Relaxed point defects in La7Te6Ni4Sb3 (P31m)

Each is one defect in a periodic cell, named by the atoms that it adds and removes. Nearby atoms may have rearranged, and its site needn't be the most stable one. Unless it was free, the lattice is the bulk crystal's, which may come from another functional.

One interstitial Sb atom (La21Ni12Sb10Te18, charge +1), relaxed in r2SCAN+rVV10:
61
Lattice="-11.9982 -6.9272 0 0 -13.8543 0 -7.9988 0 11.3928" pbc="T T T"
La -7.992 -13.887 0.006
La -4.027 -6.981 0.02
Te -9.337 -16.185 1.82
Te -5.318 -13.875 1.823
Te -9.35 -11.573 1.817
Te -1.325 -11.559 1.821
Te -5.329 -9.26 1.839
Te -9.358 -6.96 1.813
Te -1.314 -6.914 1.801
Te -5.301 -4.627 1.826
Te -1.36 -2.32 1.88
La -6.67 -16.186 3.548
La -6.679 -11.562 3.534
La -2.63 -9.231 3.535
La -6.681 -6.93 3.534
La -10.651 -18.487 3.554
La -10.656 -13.883 3.562
La -2.673 -13.84 3.572
La -10.644 -9.257 3.592
La -2.67 -4.68 3.612
Ni -5.36 -13.846 4.816
Ni -5.313 -9.216 4.823
Ni -13.322 -18.506 4.854
Ni -9.304 -16.158 4.918
Ni -13.346 -13.878 4.89
Ni -9.309 -11.584 4.893
Ni -13.319 -9.228 4.89
Ni -9.364 -6.95 4.884
Ni -5.317 -4.667 4.861
Sb -4.001 -11.52 5.435
Sb -11.972 -16.189 5.492
Sb -11.982 -11.572 5.497
Sb -7.974 -9.247 5.469
Sb -7.995 -4.632 5.495
Sb -4 -2.326 5.465
Sb -4.001 -6.97 5.648
Sb -7.982 -13.876 5.658
Sb -11.999 -6.943 5.653
La -13.447 -18.348 7.527
La -17.123 -6.859 7.478
La -5.391 -4.531 7.544
La -13.169 -13.886 7.57
La -9.383 -11.402 7.567
La -13.433 -9.407 7.578
La -5.412 -9.383 7.554
La -9.169 -6.958 7.556
La -9.377 -2.44 7.629
Ni -16.001 -13.882 8.267
Ni -7.913 -13.91 8.302
Ni -12.035 -6.981 8.264
Te -10.442 -13.823 9.343
Te -10.865 -4.854 9.33
Te -14.775 -16.01 9.37
Te -18.451 -13.886 9.377
Te -14.765 -11.759 9.38
Te -6.745 -11.736 9.378
Te -10.775 -9.075 9.368
Te -18.51 -8.97 9.382
Te -14.47 -6.948 9.373
Sb -8.507 -3.657 10.79
La -8.038 -13.86 11.371

One interstitial Sb atom (La21Ni12Sb10Te18, charge +3), relaxed in r2SCAN+rVV10:
61
Lattice="-11.9982 -6.9272 0 0 -13.8543 0 -7.9988 0 11.3928" pbc="T T T"
Te -9.464 -11.475 1.592
Te -1.23 -6.837 1.616
Te -1.308 -2.45 1.609
Te -9.364 -16.114 1.832
Te -5.313 -13.831 1.84
Te -1.364 -11.552 1.839
Te -5.326 -9.265 1.836
Te -9.358 -6.97 1.829
Te -5.284 -4.619 1.834
La -10.658 -18.466 3.517
La -6.666 -16.177 3.517
La -2.644 -13.902 3.54
La -6.72 -11.544 3.539
La -2.635 -9.196 3.532
La -6.681 -6.928 3.515
La -10.637 -13.815 3.602
La -10.708 -9.222 3.615
La -2.652 -4.653 3.604
Ni -13.347 -18.492 4.804
Ni -9.322 -16.108 4.827
Ni -5.359 -13.835 4.802
Ni -5.306 -9.236 4.793
Ni -9.388 -6.937 4.843
Ni -5.294 -4.656 4.839
Ni -13.343 -13.86 4.998
Ni -9.329 -11.545 5.03
Ni -13.333 -9.225 5.03
Sb -4.002 -11.551 5.418
Sb -7.998 -4.622 5.45
Sb -11.984 -16.167 5.45
Sb -12 -11.547 5.522
Sb -7.995 -9.223 5.458
Sb -4.013 -2.316 5.456
Sb -4.025 -6.948 5.649
Sb -7.973 -13.872 5.653
Sb -12.004 -6.894 5.658
La -13.411 -18.316 7.524
La -5.417 -9.386 7.519
La -17.163 -6.933 7.523
La -9.186 -6.928 7.523
La -5.406 -4.489 7.521
La -9.406 -2.441 7.519
La -13.176 -13.873 7.611
La -9.404 -11.396 7.622
La -13.431 -9.367 7.623
Ni -16.044 -13.863 8.281
Ni -7.967 -13.9 8.281
Ni -11.985 -6.877 8.283
Te -14.806 -16.012 9.353
Te -10.442 -13.875 9.376
Te -18.495 -13.84 9.424
Te -14.792 -11.742 9.377
Te -6.725 -11.734 9.351
Te -10.771 -9.023 9.378
Te -14.472 -6.879 9.352
Te -10.733 -4.779 9.429
Te -6.774 -2.173 9.425
Sb -7.989 -4.632 11.29
La -19.981 -20.694 11.379
La -15.926 -13.912 11.389
La -12.086 -6.955 11.388

One interstitial Sb atom (La21Ni12Sb10Te18, charge -1), loosely relaxed in r2SCAN+rVV10:
61
Lattice="-11.9982 -6.9272 0 0 -13.8543 0 -7.9988 0 11.3928" pbc="T T T"
La -8.058 -13.893 0.045
La -4.043 -6.912 0.039
La -11.857 -6.971 0.068
Te -9.109 -8.564 0.574
Te -1.398 -11.541 1.819
Te -5.351 -9.237 1.839
Te -9.419 -16.146 1.886
Te -5.386 -13.859 1.86
Te -9.387 -11.731 1.92
Te -1.382 -6.924 1.855
Te -5.332 -4.577 1.854
Te -1.372 -2.283 1.861
Sb -9.208 -6.232 1.956
La -10.597 -9.127 3.425
La -6.738 -16.164 3.602
La -2.706 -13.829 3.572
La -6.707 -11.535 3.586
La -2.716 -9.239 3.581
La -6.669 -6.908 3.613
La -2.685 -4.596 3.596
La -10.84 -18.37 3.72
La -10.755 -13.879 3.66
Ni -9.414 -6.853 4.799
Ni -9.388 -16.093 4.931
Ni -13.424 -13.816 4.937
Ni -5.416 -13.841 4.876
Ni -9.354 -11.541 4.89
Ni -13.353 -9.179 4.854
Ni -5.354 -9.215 4.91
Ni -5.339 -4.615 4.879
Ni -13.423 -18.468 4.981
Sb -12.006 -11.461 5.48
Sb -4.066 -11.544 5.515
Sb -8.056 -9.206 5.49
Sb -8.066 -4.596 5.529
Sb -4.029 -2.292 5.49
Sb -12.141 -16.108 5.58
Sb -8.049 -13.823 5.679
Sb -12.039 -6.94 5.682
Sb -4.024 -6.914 5.691
La -13.486 -18.349 7.622
La -9.568 -16.263 7.576
La -13.208 -13.764 7.632
La -9.443 -11.38 7.589
La -13.457 -9.358 7.579
La -5.463 -9.354 7.584
La -17.228 -6.935 7.578
La -9.23 -6.905 7.575
La -5.464 -4.484 7.554
Ni -16.043 -13.834 8.308
Ni -8.05 -13.806 8.273
Ni -12.049 -6.931 8.306
Te -6.942 -2.194 9.17
Te -14.802 -15.954 9.379
Te -18.51 -13.85 9.394
Te -10.468 -13.806 9.441
Te -14.852 -11.688 9.437
Te -6.785 -11.715 9.388
Te -10.814 -9.038 9.404
Te -14.505 -6.946 9.416
Te -10.827 -4.795 9.398

One interstitial Te atom (La21Ni12Sb9Te19, charge +2), loosely relaxed in r2SCAN+rVV10:
61
Lattice="-11.9982 -6.9272 0 0 -13.8543 0 -7.9988 0 11.3928" pbc="T T T"
La -7.935 -13.85 0.057
Te -9.639 -6.918 1.622
Te -5.213 -9.367 1.676
Te -9.302 -16.199 1.837
Te -5.27 -13.858 1.83
Te -9.302 -11.508 1.842
Te -1.401 -11.541 1.831
Te -5.251 -4.571 1.762
Te -1.412 -2.313 1.824
Te -1.316 -6.933 1.858
La -6.892 -6.994 2.735
La -10.738 -18.46 3.52
La -6.631 -16.146 3.525
La -10.649 -13.856 3.512
La -6.625 -11.566 3.536
La -10.747 -9.248 3.523
La -2.665 -13.856 3.627
La -2.658 -9.247 3.556
La -2.643 -4.616 3.566
Ni -9.365 -16.065 4.795
Ni -9.369 -11.639 4.798
Ni -13.333 -18.479 4.916
Ni -13.239 -13.852 4.866
Ni -5.352 -13.858 4.922
Ni -13.333 -9.223 4.91
Ni -5.346 -4.69 4.939
Ni -5.334 -9.171 5.001
Ni -9.271 -6.918 4.987
Sb -8.141 -9.425 5.397
Sb -8.147 -4.417 5.413
Sb -11.998 -16.15 5.488
Sb -11.988 -11.565 5.496
Sb -4.01 -11.519 5.53
Sb -4.015 -2.343 5.525
Sb -8 -13.854 5.638
Te -6.516 -6.915 5.618
Sb -11.985 -6.925 5.685
Sb -15.643 -13.858 5.785
La -13.408 -18.327 7.607
La -9.426 -11.441 7.567
La -13.407 -9.382 7.603
La -17.187 -6.928 7.622
La -9.135 -6.919 7.646
La -9.431 -2.407 7.572
La -13.091 -13.85 7.672
La -5.42 -9.368 7.7
La -5.417 -4.479 7.686
Ni -8.023 -13.854 8.26
Ni -11.972 -6.924 8.283
Ni -15.933 -13.853 8.37
Te -14.736 -15.995 9.43
Te -10.496 -13.838 9.373
Te -14.74 -11.707 9.431
Te -6.819 -11.735 9.406
Te -10.731 -9.069 9.355
Te -14.422 -6.925 9.416
Te -10.738 -4.777 9.371
Te -6.818 -2.116 9.405
Te -18.408 -13.842 9.522
La -11.88 -6.932 11.341
La -8.22 -13.853 11.353

One interstitial Te atom (La21Ni12Sb9Te19, charge -2), relaxed in r2SCAN+rVV10:
61
Lattice="-11.9982 -6.9272 0 0 -13.8543 0 -7.9988 0 11.3928" pbc="T T T"
Te -9.346 -16.179 1.835
Te -5.334 -13.872 1.815
Te -9.361 -11.566 1.771
Te -1.313 -11.537 1.827
Te -5.338 -9.234 1.826
Te -9.308 -6.918 1.812
Te -1.34 -6.886 1.757
Te -5.342 -4.611 1.816
Te -1.287 -2.331 1.762
La -10.678 -13.861 3.533
La -2.644 -13.907 3.504
La -6.722 -11.544 3.514
La -10.652 -9.226 3.538
La -2.627 -9.187 3.52
La -2.67 -4.609 3.532
La -10.637 -18.494 3.58
La -6.68 -16.187 3.568
La -6.667 -6.907 3.571
Ni -13.309 -18.511 4.73
Ni -5.388 -13.852 4.712
Ni -5.305 -9.191 4.714
Ni -13.346 -13.839 4.844
Ni -9.335 -11.562 4.837
Ni -13.315 -9.223 4.838
Ni -9.315 -16.136 4.873
Ni -9.362 -6.926 4.918
Ni -5.313 -4.645 4.897
Sb -3.999 -11.549 5.277
Sb -11.955 -16.18 5.481
Sb -11.998 -11.546 5.452
Sb -8.002 -9.202 5.478
Sb -7.989 -4.625 5.467
Sb -4.028 -2.337 5.473
Sb -8.024 -13.867 5.629
Sb -11.979 -6.949 5.638
Sb -3.989 -6.902 5.635
La -17.147 -20.662 7.4
La -13.54 -18.373 7.416
La -5.321 -9.464 7.404
La -13.14 -13.884 7.527
La -9.403 -11.37 7.523
La -13.454 -9.389 7.524
La -5.546 -4.541 7.746
La -9.279 -2.536 7.729
La -9.162 -6.776 7.751
Ni -15.925 -13.921 8.239
Ni -7.971 -13.778 8.235
Ni -12.108 -6.961 8.24
Te -14.696 -16.029 9.323
Te -10.412 -13.844 9.338
Te -14.769 -11.773 9.346
Te -6.766 -11.641 9.311
Te -10.81 -9.035 9.335
Te -14.546 -6.978 9.32
Te -18.31 -14.301 9.379
Te -18.42 -8.694 9.406
Te -11.22 -4.714 9.378
Te -7.985 -4.597 9.853
La -12.086 -6.928 11.349
La -19.95 -20.715 11.354
La -15.966 -13.923 11.356

One interstitial Te atom (La21Ni12Sb9Te19, charge +1, atomic moments summing to 0.9 μB), loosely relaxed in r2SCAN+rVV10:
61
Lattice="-11.9982 -6.9272 0 0 -13.8543 0 -7.9988 0 11.3928" pbc="T T T"
La -7.924 -13.854 0.059
Te -9.624 -6.928 1.577
Te -9.308 -16.204 1.822
Te -5.276 -13.852 1.844
Te -9.316 -11.506 1.826
Te -1.409 -11.545 1.823
Te -5.263 -9.278 1.817
Te -5.255 -4.578 1.826
Te -1.421 -2.308 1.786
Te -1.327 -6.93 1.855
La -6.954 -6.921 2.902
La -10.728 -18.478 3.52
La -6.656 -16.141 3.542
La -10.644 -13.857 3.502
La -6.661 -11.574 3.548
La -10.754 -9.236 3.512
La -2.661 -13.861 3.626
La -2.638 -9.253 3.567
La -2.622 -4.592 3.562
Ni -9.368 -16.091 4.802
Ni -13.196 -13.845 4.816
Ni -9.39 -11.633 4.797
Ni -5.366 -4.69 4.845
Ni -13.334 -18.489 4.926
Ni -5.356 -13.853 4.915
Ni -5.344 -9.213 4.855
Ni -13.33 -9.218 4.953
Ni -9.303 -6.92 5.03
Sb -8.165 -9.414 5.385
Sb -8.127 -4.456 5.377
Sb -11.99 -16.148 5.484
Sb -11.984 -11.561 5.489
Sb -4.014 -11.52 5.516
Sb -4.018 -2.34 5.512
Sb -8.016 -13.854 5.636
Te -6.427 -6.97 5.746
Sb -11.991 -6.926 5.698
Sb -15.584 -13.831 5.768
La -9.415 -2.438 7.545
La -13.408 -18.321 7.599
La -9.422 -11.422 7.555
La -13.411 -9.386 7.609
La -17.187 -6.928 7.6
La -9.13 -6.92 7.649
La -13.083 -13.853 7.661
La -5.396 -9.363 7.664
La -5.401 -4.5 7.654
Ni -8.014 -13.859 8.246
Ni -11.98 -6.923 8.301
Ni -15.94 -13.851 8.389
Te -10.487 -13.855 9.326
Te -14.715 -16 9.441
Te -14.723 -11.705 9.442
Te -6.811 -11.729 9.38
Te -10.745 -9.058 9.38
Te -14.434 -6.921 9.413
Te -10.749 -4.786 9.388
Te -6.806 -2.125 9.379
Te -18.395 -13.849 9.543
La -8.21 -13.848 11.332
La -11.928 -6.928 11.376

La in place of one Ni atom (La22Ni11Sb9Te18, charge +1, atomic moments summing to 1.1 μB), loosely relaxed in r2SCAN+rVV10:
60
Lattice="-11.9982 -6.9272 0 0 -13.8543 0 -7.9988 0 11.3928" pbc="T T T"
Te -9.27 -6.934 1.6
Te -5.29 -13.851 1.697
Te -9.297 -16.135 1.755
Te -9.299 -11.571 1.761
Te -1.371 -11.538 1.762
Te -5.354 -9.232 1.812
Te -1.334 -6.934 1.769
Te -5.353 -4.624 1.809
Te -1.37 -2.319 1.763
La -10.719 -18.298 3.413
La -10.724 -9.409 3.426
La -6.62 -16.108 3.497
La -10.678 -13.856 3.521
La -2.71 -13.855 3.492
La -6.622 -11.602 3.511
La -2.666 -9.228 3.531
La -2.664 -4.635 3.526
La -6.544 -6.927 3.607
La -9.44 -6.909 4.682
Ni -13.374 -18.432 4.841
Ni -9.346 -16.049 4.804
Ni -9.344 -11.662 4.813
Ni -13.381 -9.288 4.833
Ni -5.219 -9.243 4.835
Ni -5.212 -4.62 4.831
Ni -13.349 -13.857 4.873
Ni -5.345 -13.857 4.904
Sb -12.011 -16.154 5.464
Sb -12.012 -11.562 5.464
Sb -3.992 -11.55 5.46
Sb -7.893 -9.426 5.512
Sb -7.881 -4.414 5.508
Sb -3.992 -2.314 5.453
Sb -8.003 -13.858 5.627
Sb -15.957 -13.856 5.663
Sb -12.305 -6.939 5.678
La -9.431 -11.432 7.549
La -9.431 -2.432 7.549
La -13.432 -18.32 7.572
La -13.155 -13.859 7.563
La -13.438 -9.398 7.573
La -5.37 -9.396 7.565
La -17.181 -6.93 7.561
La -5.367 -4.46 7.568
La -9.107 -6.938 7.757
Ni -8.014 -13.862 8.247
Ni -15.966 -13.856 8.268
Ni -12.011 -6.929 8.3
Te -14.747 -15.984 9.374
Te -18.413 -13.853 9.377
Te -10.468 -13.863 9.37
Te -14.74 -11.727 9.376
Te -6.788 -11.727 9.351
Te -10.781 -9.063 9.366
Te -14.474 -6.932 9.372
Te -10.774 -4.799 9.372
Te -6.787 -2.134 9.358
La -8.018 -13.854 11.349
La -15.958 -13.852 11.357
La -12.024 -6.93 11.383

La in place of one Ni atom (La22Ni11Sb9Te18, charge +3), loosely relaxed in r2SCAN+rVV10:
60
Lattice="-11.9982 -6.9272 0 0 -13.8543 0 -7.9988 0 11.3928" pbc="T T T"
La -8.004 -13.844 0.049
La -3.999 -6.928 0.275
Te -9.335 -16.162 1.775
Te -5.334 -13.852 1.776
Te -9.328 -11.553 1.785
Te -1.343 -11.529 1.77
Te -5.336 -9.251 1.834
Te -9.314 -6.921 1.776
Te -1.319 -6.933 1.833
Te -5.339 -4.609 1.836
Te -1.348 -2.323 1.778
La -10.649 -9.266 3.432
La -10.658 -18.447 3.452
La -6.676 -16.149 3.518
La -10.649 -13.863 3.53
La -2.694 -13.849 3.452
La -6.668 -11.563 3.53
La -2.652 -9.262 3.573
La -6.687 -6.932 3.567
La -2.653 -4.605 3.567
Ni -9.315 -16.135 4.825
Ni -5.367 -13.856 4.824
Ni -9.314 -11.577 4.821
Ni -5.326 -4.632 4.847
Ni -13.352 -13.855 4.859
Ni -13.361 -9.287 4.91
Ni -5.324 -9.219 4.86
Ni -9.278 -6.928 4.915
Ni -13.35 -18.441 4.981
Sb -11.991 -6.946 5.318
Sb -8.003 -4.591 5.448
Sb -4.022 -2.292 5.447
Sb -11.973 -16.16 5.466
Sb -11.97 -11.553 5.45
Sb -4.016 -11.566 5.465
Sb -8.009 -9.264 5.45
Sb -7.998 -13.856 5.612
Sb -4 -6.927 5.644
La -13.162 -13.846 7.548
La -9.385 -11.454 7.531
La -13.572 -9.641 7.525
La -5.426 -9.378 7.548
La -17.233 -6.926 7.535
La -8.86 -6.923 7.528
La -5.421 -4.465 7.543
La -9.384 -2.393 7.535
La -13.578 -18.047 7.566
Ni -7.997 -13.857 8.23
Ni -16.002 -13.848 8.261
La -12.005 -6.915 8.323
Te -14.804 -15.922 9.402
Te -18.41 -13.847 9.397
Te -10.465 -13.85 9.359
Te -14.797 -11.76 9.395
Te -6.77 -11.717 9.358
Te -6.767 -2.134 9.363
Te -10.653 -9.252 9.548
Te -14.701 -6.932 9.567
Te -10.642 -4.59 9.569
La -8.002 -13.852 11.36

La in place of one Ni atom (La22Ni11Sb9Te18, charge -1), loosely relaxed in r2SCAN+rVV10:
60
Lattice="-11.9982 -6.9272 0 0 -13.8543 0 -7.9988 0 11.3928" pbc="T T T"
La -11.979 -6.927 0.01
La -4.025 -6.932 0.005
Te -9.211 -6.925 1.494
Te -5.308 -13.856 1.748
Te -9.333 -16.17 1.799
Te -9.33 -11.543 1.804
Te -1.325 -11.543 1.818
Te -5.341 -9.229 1.826
Te -1.339 -6.932 1.807
Te -5.335 -4.627 1.82
Te -1.326 -2.32 1.807
La -6.641 -16.134 3.517
La -2.676 -13.858 3.536
La -6.639 -11.58 3.529
La -10.676 -18.407 3.563
La -10.675 -13.858 3.55
La -10.684 -9.306 3.556
La -2.662 -9.239 3.562
La -6.569 -6.923 3.645
La -2.658 -4.621 3.561
La -9.351 -6.921 4.597
Ni -9.337 -16.051 4.823
Ni -9.334 -11.657 4.832
Ni -13.394 -18.441 4.874
Ni -13.356 -13.854 4.873
Ni -5.354 -13.858 4.875
Ni -13.393 -9.272 4.867
Ni -5.217 -9.256 4.871
Ni -5.209 -4.604 4.858
Sb -12.015 -16.152 5.495
Sb -12.008 -11.563 5.493
Sb -3.996 -11.557 5.478
Sb -7.869 -4.412 5.546
Sb -3.996 -2.31 5.474
Sb -8.01 -13.859 5.633
Sb -7.87 -9.441 5.552
Sb -15.948 -13.859 5.683
Sb -12.221 -6.927 5.716
La -13.434 -18.331 7.584
La -13.16 -13.857 7.582
La -9.425 -11.418 7.556
La -13.434 -9.385 7.582
La -5.378 -9.387 7.58
La -17.194 -6.934 7.555
La -9.217 -6.925 7.553
La -5.378 -4.47 7.577
La -9.431 -2.443 7.555
Ni -15.972 -13.857 8.308
Ni -8.011 -13.866 8.255
Ni -12.074 -6.928 8.359
Te -18.468 -13.852 9.345
Te -14.75 -15.975 9.408
Te -10.456 -13.858 9.386
Te -14.751 -11.729 9.41
Te -6.783 -11.733 9.359
Te -10.776 -9.048 9.368
Te -14.507 -6.932 9.408
Te -10.775 -4.805 9.378
Te -6.787 -2.132 9.369
La -16.027 -13.854 11.385

La in place of one Ni atom (La22Ni11Sb9Te18, charge -3), loosely relaxed in r2SCAN+rVV10:
60
Lattice="-11.9982 -6.9272 0 0 -13.8543 0 -7.9988 0 11.3928" pbc="T T T"
La -12.006 -6.923 0.024
La -4.002 -6.941 0.159
Te -9.32 -16.178 1.763
Te -5.335 -13.88 1.768
Te -9.327 -11.575 1.771
Te -1.343 -11.546 1.831
Te -9.313 -6.938 1.806
Te -5.342 -4.616 1.837
Te -1.343 -2.339 1.807
Te -5.345 -9.259 1.85
Te -1.32 -6.936 1.855
La -10.651 -9.271 3.547
La -10.647 -18.465 3.559
La -6.679 -16.159 3.566
La -10.639 -13.878 3.564
La -2.691 -13.876 3.56
La -6.673 -11.583 3.561
La -2.673 -9.243 3.608
La -6.668 -6.935 3.609
La -2.67 -4.627 3.608
Ni -13.357 -9.282 4.701
Ni -9.294 -6.931 4.718
Ni -13.361 -18.442 4.773
Ni -9.313 -16.126 4.829
Ni -5.392 -13.858 4.82
Ni -9.302 -11.611 4.794
Ni -13.35 -13.869 4.876
Ni -5.324 -9.234 4.87
Ni -5.337 -4.633 4.918
Sb -12.001 -6.929 5.431
Sb -12.001 -16.162 5.474
Sb -11.992 -11.602 5.471
Sb -4.011 -11.554 5.472
Sb -7.966 -9.271 5.472
Sb -7.973 -4.618 5.486
Sb -4.031 -2.337 5.481
Sb -8 -13.863 5.65
Sb -4.003 -6.933 5.639
La -13.431 -18.327 7.509
La -9.423 -11.4 7.536
La -13.419 -9.409 7.453
La -9.145 -6.951 7.469
La -17.177 -6.945 7.539
La -9.41 -2.456 7.539
La -13.183 -13.885 7.561
La -5.395 -9.386 7.558
La -5.419 -4.488 7.589
Ni -15.999 -13.87 8.281
Ni -7.992 -13.875 8.265
La -12.002 -6.95 8.481
Te -14.751 -16.031 9.387
Te -18.503 -13.874 9.367
Te -10.458 -13.85 9.369
Te -14.739 -11.695 9.361
Te -6.781 -11.729 9.366
Te -6.779 -2.132 9.399
Te -10.577 -9.37 9.714
Te -14.807 -6.962 9.69
Te -10.583 -4.522 9.68
La -16 -13.856 11.347

La in place of one Ni atom (La22Ni11Sb9Te18, charge +2, atomic moments summing to 0.6 μB), loosely relaxed in r2SCAN+rVV10:
60
Lattice="-11.9982 -6.9272 0 0 -13.8543 0 -7.9988 0 11.3928" pbc="T T T"
La -7.99 -13.764 0.086
La -4.001 -7.007 0.182
Te -1.343 -11.508 1.653
Te -9.307 -6.901 1.706
Te -9.344 -16.164 1.787
Te -5.341 -13.861 1.806
Te -9.344 -11.586 1.842
Te -1.33 -7.016 1.838
Te -5.366 -4.665 1.802
Te -1.366 -2.328 1.792
Te -5.326 -9.281 1.859
La -2.689 -13.812 3.429
La -10.629 -9.267 3.382
La -10.7 -18.486 3.466
La -6.689 -16.192 3.516
La -2.678 -4.662 3.52
La -10.674 -13.91 3.57
La -6.669 -11.58 3.579
La -2.633 -9.332 3.595
La -6.718 -6.953 3.562
Ni -13.386 -9.332 4.74
Ni -9.333 -16.177 4.844
Ni -5.376 -13.88 4.818
Ni -9.329 -11.598 4.825
Ni -5.341 -4.665 4.822
Ni -13.378 -13.895 4.851
Ni -5.328 -9.235 4.886
Ni -9.347 -6.951 5.028
Sb -12.021 -7.083 5.182
Ni -13.292 -18.587 5.302
Sb -11.995 -11.544 5.419
Sb -4.004 -2.309 5.402
Sb -11.988 -16.209 5.528
Sb -4.028 -11.585 5.5
Sb -8.018 -9.28 5.455
Sb -8.03 -4.622 5.462
Sb -8.01 -13.894 5.626
Sb -4.009 -6.949 5.638
La -13.176 -13.804 7.538
La -9.413 -11.459 7.53
La -13.504 -9.499 7.476
La -17.215 -6.956 7.539
La -5.398 -4.451 7.511
La -5.441 -9.355 7.571
La -8.789 -6.989 7.593
La -9.401 -2.459 7.58
La -13.724 -17.961 7.714
La -11.853 -6.44 8.095
Ni -8.004 -13.887 8.236
Ni -15.999 -13.797 8.257
Te -10.475 -13.865 9.344
Te -6.776 -11.729 9.328
Te -10.726 -9.065 9.316
Te -14.771 -11.68 9.365
Te -14.576 -6.888 9.434
Te -6.749 -2.147 9.365
Te -14.846 -15.82 9.493
Te -18.368 -13.801 9.454
Te -10.431 -4.489 9.862
La -8.005 -13.861 11.341

La in place of one Sb atom (La22Ni12Sb8Te18, charge +2), loosely relaxed in r2SCAN+rVV10:
60
Lattice="-11.9982 -6.9272 0 0 -13.8543 0 -7.9988 0 11.3928" pbc="T T T"
La -4.003 -6.924 0.038
La -7.86 -14.032 0.062
Te -9.255 -11.662 1.606
Te -1.393 -11.47 1.661
Te -5.348 -4.605 1.744
Te -5.354 -9.213 1.803
Te -1.348 -6.901 1.808
Te -9.329 -16.183 1.865
Te -5.297 -13.855 1.899
Te -9.386 -6.898 1.919
Te -1.366 -2.269 1.875
La -10.554 -9.487 3.226
La -10.78 -18.386 3.507
La -10.653 -13.833 3.537
La -2.649 -13.739 3.545
La -2.675 -9.236 3.546
La -6.644 -6.89 3.544
La -2.717 -4.617 3.544
La -6.652 -16.181 3.584
La -6.69 -11.541 3.55
Ni -9.323 -16.11 4.842
Ni -13.387 -13.818 4.813
Ni -5.38 -13.837 4.84
Ni -13.324 -9.236 4.825
Ni -5.342 -9.172 4.838
Ni -9.325 -6.919 4.797
Ni -9.321 -11.574 4.937
Ni -5.32 -4.643 4.937
Ni -13.319 -18.478 4.964
Sb -12.004 -16.093 5.464
Sb -11.998 -11.472 5.46
Sb -4.058 -11.509 5.474
Sb -8.087 -9.194 5.468
Sb -8.06 -4.614 5.484
Sb -3.987 -2.267 5.488
Sb -7.991 -13.865 5.644
Sb -4.009 -6.917 5.651
La -11.768 -7.235 5.863
La -13.467 -18.229 7.528
La -13.165 -13.843 7.524
La -5.427 -9.375 7.537
La -9.401 -11.436 7.56
La -17.201 -6.906 7.557
La -5.417 -4.472 7.585
La -9.42 -2.406 7.552
La -13.595 -9.611 7.718
La -8.853 -6.883 7.755
Ni -15.988 -13.868 8.255
Ni -8.004 -13.85 8.269
Ni -11.984 -6.92 8.314
Te -10.799 -8.999 9.202
Te -14.761 -15.996 9.307
Te -14.405 -6.932 9.265
Te -10.778 -4.834 9.281
Te -10.479 -13.844 9.376
Te -6.776 -11.707 9.378
Te -6.78 -2.117 9.388
Te -18.327 -13.865 9.495
Te -14.809 -11.826 9.468
La -8.035 -13.818 11.377

La in place of one Sb atom (La22Ni12Sb8Te18, charge +4), loosely relaxed in r2SCAN+rVV10:
60
Lattice="-11.9982 -6.9272 0 0 -13.8543 0 -7.9988 0 11.3928" pbc="T T T"
La -7.986 -13.861 0.007
La -4.005 -6.917 0.044
Te -9.29 -11.606 1.737
Te -9.294 -16.098 1.756
Te -5.393 -13.851 1.761
Te -5.323 -9.241 1.785
Te -1.334 -6.938 1.787
Te -5.337 -4.616 1.79
Te -13.315 -18.5 1.912
Te -13.317 -9.234 1.91
Te -9.343 -6.938 1.911
La -10.555 -18.297 3.362
La -2.865 -13.863 3.37
La -10.559 -9.427 3.362
La -2.676 -9.219 3.54
La -6.628 -6.935 3.546
La -2.68 -4.653 3.547
La -6.667 -16.158 3.559
La -10.655 -13.847 3.562
La -6.674 -11.55 3.565
Ni -13.35 -18.437 4.799
Ni -13.344 -9.256 4.818
Ni -9.314 -6.925 4.813
Ni -9.306 -16.117 4.902
Ni -13.372 -13.862 4.864
Ni -5.384 -13.854 4.902
Ni -9.307 -11.588 4.922
Ni -5.306 -9.206 4.868
Ni -5.311 -4.662 4.86
Sb -11.968 -16.199 5.48
Sb -3.984 -11.588 5.482
Sb -11.983 -11.504 5.49
Sb -8.046 -9.227 5.492
Sb -8.037 -4.621 5.482
Sb -3.98 -2.278 5.481
Sb -7.997 -13.855 5.67
Sb -3.995 -6.934 5.664
La -11.986 -6.921 5.781
La -13.151 -13.855 7.566
La -9.396 -11.437 7.591
La -5.421 -9.392 7.568
La -17.208 -6.927 7.587
La -5.416 -4.471 7.564
La -9.393 -2.416 7.587
La -13.546 -18.11 7.661
La -13.554 -9.604 7.682
La -8.9 -6.921 7.686
Ni -15.988 -13.868 8.242
Ni -12.008 -6.909 8.229
Ni -7.996 -13.86 8.294
Te -10.815 -8.975 9.197
Te -14.385 -6.917 9.221
Te -10.814 -4.854 9.219
Te -14.795 -15.936 9.419
Te -18.377 -13.854 9.418
Te -10.464 -13.854 9.412
Te -14.804 -11.79 9.415
Te -6.768 -11.719 9.411
Te -6.762 -2.143 9.405
La -7.994 -0.013 11.383
